Relaxed structures from a DFT study of a free-standing 2.66 nm diameter [110] nanowire of Al (Fm-3m); 99 atoms per repeat

They can include metastable forms, forms that only their symmetry keeps from distorting, and reference structures, such as a clean host or a free molecule. Many lattices were held, and may come from another functional.

A wire (99 Al atoms), relaxed in PBEsol:
99
Lattice="2.8202 0 0 0 37.5 0 0 -18.75 32.4759" pbc="T F F"
Al 0 7.692 4.618
Al 1.41 10.111 4.586
Al 0 12.518 4.637
Al 1.41 5.259 4.712
Al 1.41 14.951 4.728
Al 0 2.834 4.75
Al 0 15.949 6.941
Al 0 1.146 6.975
Al 0 6.112 7.019
Al 1.41 8.563 6.964
Al 0 10.988 6.964
Al 1.41 13.431 7.006
Al 1.41 3.646 7.062
Al 1.41 18.368 7.145
Al 0 -0.505 9.252
Al 1.41 1.994 9.306
Al 0 4.476 9.339
Al 1.41 6.942 9.313
Al 0 9.377 9.294
Al 1.41 11.819 9.308
Al 0 14.299 9.275
Al 1.41 16.727 9.336
Al 0 19.265 9.407
Al 0 -2.102 11.568
Al 1.41 0.379 11.59
Al 0 2.848 11.623
Al 1.41 5.322 11.633
Al 0 7.759 11.624
Al 1.41 10.191 11.63
Al 0 12.642 11.618
Al 1.41 15.095 11.624
Al 0 17.582 11.625
Al 1.41 20.115 11.66
Al 0 -3.636 13.901
Al 1.41 -1.187 13.896
Al 0 1.237 13.919
Al 0 6.131 13.944
Al 1.41 8.57 13.936
Al 0 11.004 13.934
Al 1.41 13.448 13.933
Al 0 15.921 13.921
Al 1.41 18.389 13.912
Al 1.41 3.682 13.952
Al 0 20.892 13.951
Al 1.41 -2.864 16.199
Al 0 -0.405 16.235
Al 1.41 6.936 16.247
Al 0 9.375 16.238
Al 1.41 11.814 16.229
Al 0 14.264 16.224
Al 1.41 16.716 16.223
Al 0 19.155 16.241
Al 1.41 2.034 16.253
Al 0 4.486 16.252
Al 1.41 21.614 16.277
Al 0 -2.142 18.525
Al 1.41 5.302 18.543
Al 0 7.746 18.542
Al 1.41 10.18 18.54
Al 0 12.619 18.532
Al 1.41 15.068 18.524
Al 1.41 0.361 18.564
Al 0 2.829 18.555
Al 0 17.513 18.557
Al 1.41 19.937 18.58
Al 0 22.386 18.575
Al 1.41 -1.365 20.816
Al 1.41 8.559 20.846
Al 1.41 13.428 20.843
Al 0 1.168 20.85
Al 1.41 3.655 20.852
Al 0 6.108 20.858
Al 0 10.991 20.852
Al 0 15.902 20.853
Al 1.41 18.371 20.886
Al 0 20.852 20.908
Al 0 -0.515 23.069
Al 1.41 2.023 23.14
Al 0 14.274 23.137
Al 0 4.451 23.201
Al 1.41 6.931 23.168
Al 0 9.373 23.182
Al 1.41 11.808 23.163
Al 1.41 16.756 23.17
Al 0 19.255 23.224
Al 1.41 0.382 25.331
Al 1.41 15.104 25.414
Al 0 2.801 25.535
Al 1.41 5.319 25.47
Al 0 7.762 25.512
Al 1.41 10.187 25.512
Al 0 12.638 25.457
Al 0 17.604 25.501
Al 1.41 3.799 27.748
Al 0 15.916 27.726
Al 0 6.232 27.839
Al 1.41 13.491 27.764
Al 1.41 8.639 27.89
Al 0 11.058 27.858

A wire (99 Al atoms), relaxed in r2SCAN:
99
Lattice="2.8202 0 0 0 37.5 0 0 -18.75 32.4759" pbc="T F F"
Al 0 7.706 4.744
Al 1.41 10.109 4.7
Al 0 12.502 4.718
Al 0 2.888 4.821
Al 1.41 5.291 4.812
Al 1.41 14.909 4.775
Al 0 1.2 7.043
Al 0 10.982 7.031
Al 0 15.913 6.992
Al 1.41 3.672 7.125
Al 0 6.121 7.098
Al 1.41 8.565 7.05
Al 1.41 13.419 7.056
Al 1.41 18.337 7.2
Al 0 -0.435 9.303
Al 0 9.375 9.344
Al 1.41 11.815 9.338
Al 0 14.277 9.304
Al 1.41 2.037 9.351
Al 0 4.49 9.383
Al 1.41 6.951 9.362
Al 1.41 16.684 9.364
Al 0 19.195 9.449
Al 0 -2.021 11.598
Al 1.41 0.434 11.617
Al 1.41 10.189 11.649
Al 0 12.625 11.641
Al 1.41 15.066 11.636
Al 0 2.886 11.651
Al 1.41 5.337 11.659
Al 0 7.761 11.651
Al 0 17.521 11.652
Al 1.41 20.01 11.698
Al 0 -3.552 13.93
Al 1.41 -1.119 13.903
Al 0 1.283 13.92
Al 1.41 8.572 13.949
Al 0 10.997 13.943
Al 1.41 13.43 13.94
Al 0 15.875 13.938
Al 1.41 18.307 13.937
Al 1.41 3.711 13.958
Al 0 6.142 13.952
Al 0 20.768 13.978
Al 1.41 -2.761 16.199
Al 0 -0.328 16.22
Al 1.41 2.084 16.246
Al 0 4.513 16.246
Al 1.41 6.949 16.245
Al 0 9.375 16.238
Al 1.41 11.801 16.231
Al 0 14.237 16.23
Al 1.41 16.666 16.23
Al 0 19.078 16.256
Al 1.41 21.511 16.277
Al 0 -2.018 18.498
Al 1.41 0.443 18.539
Al 0 2.875 18.538
Al 1.41 5.32 18.536
Al 0 7.753 18.533
Al 1.41 10.178 18.527
Al 0 12.608 18.523
Al 1.41 15.039 18.517
Al 0 22.302 18.545
Al 0 17.467 18.556
Al 1.41 19.869 18.573
Al 1.41 -1.26 20.778
Al 0 1.229 20.824
Al 1.41 3.684 20.84
Al 0 6.125 20.835
Al 1.41 8.561 20.827
Al 0 10.989 20.825
Al 1.41 13.413 20.817
Al 0 15.864 20.825
Al 1.41 18.316 20.859
Al 0 20.771 20.878
Al 0 -0.445 23.027
Al 1.41 2.066 23.112
Al 1.41 6.935 23.137
Al 0 9.375 23.132
Al 1.41 11.799 23.114
Al 0 14.26 23.093
Al 1.41 16.713 23.125
Al 0 4.473 23.172
Al 0 19.185 23.173
Al 1.41 0.413 25.276
Al 1.41 5.331 25.42
Al 0 7.768 25.445
Al 1.41 10.185 25.426
Al 0 12.629 25.378
Al 1.41 15.078 25.351
Al 0 17.55 25.433
Al 0 2.837 25.484
Al 1.41 3.841 27.701
Al 0 11.044 27.732
Al 1.41 13.459 27.664
Al 0 15.862 27.655
Al 0 6.248 27.758
Al 1.41 8.641 27.776
